Relaxed surfaces of YMnB (Cmcm)

Miller indices refer to the conventional cell with roughly a = 3.2 Å, b = 17.8 Å, c = 3.1 Å. A slab's termination, or an adsorbate's site, needn't be the most stable one. Unless it was free, the lattice is the bulk crystal's, which may come from another functional.

A (010) slab (4 B, 4 Mn and 4 Y atoms), relaxed in RPBE:
12
Lattice="3.0792 0 0 0 6.214 0 0 0 21.7495" pbc="T T F"
Y 2.309 0.08 7.691
Y 2.309 3.187 7.691
Mn 0.77 1.636 9.813
Mn 0.77 4.743 9.813
B 2.309 0.08 10.398
B 2.309 3.187 10.398
B 0.77 0.081 11.352
B 0.77 3.188 11.352
Mn 2.309 1.632 11.937
Mn 2.309 4.739 11.937
Y 0.77 0.081 14.059
Y 0.77 3.188 14.059

A (010) slab with O added as an adsorbate (8 B, 8 Mn, 1 O and 8 Y atoms), relaxed in RPBE with the first 12 atoms held:
25
Lattice="6.1585 0 0 0 6.214 0 0 0 21.7495" pbc="T T F"
Y 2.309 0.08 6.441
Y 5.389 0.08 6.441
Y 2.309 3.187 6.441
Y 5.389 3.187 6.441
Mn 0.77 1.636 8.563
Mn 3.849 1.636 8.563
Mn 0.77 4.743 8.563
Mn 3.849 4.743 8.563
B 2.309 0.08 9.148
B 5.389 0.08 9.148
B 2.309 3.187 9.148
B 5.389 3.187 9.148
B 0.767 0.08 10.101
B 3.852 0.08 10.101
B 0.767 3.19 10.101
B 3.852 3.19 10.101
Mn 2.309 1.633 10.701
Mn 5.389 1.633 10.705
Mn 2.309 4.74 10.701
Mn 5.389 4.74 10.651
Y 0.739 0.049 12.793
Y 3.88 0.049 12.793
Y 0.739 3.216 12.794
Y 3.88 3.216 12.794
O 2.309 1.633 13.025

A (010) slab (8 B, 8 Mn and 8 Y atoms), relaxed in RPBE with the first 12 atoms held:
24
Lattice="6.1585 0 0 0 6.214 0 0 0 21.7495" pbc="T T F"
Y 2.309 0.08 6.441
Y 5.389 0.08 6.441
Y 2.309 3.187 6.441
Y 5.389 3.187 6.441
Mn 0.77 1.636 8.563
Mn 3.849 1.636 8.563
Mn 0.77 4.743 8.563
Mn 3.849 4.743 8.563
B 2.309 0.08 9.148
B 5.389 0.08 9.148
B 2.309 3.187 9.148
B 5.389 3.187 9.148
B 0.77 0.081 10.1
B 3.849 0.081 10.1
B 0.77 3.188 10.1
B 3.849 3.188 10.1
Mn 2.309 1.633 10.686
Mn 5.389 1.633 10.686
Mn 2.309 4.74 10.686
Mn 5.389 4.74 10.687
Y 0.77 0.08 12.807
Y 3.849 0.08 12.807
Y 0.77 3.188 12.807
Y 3.849 3.188 12.807
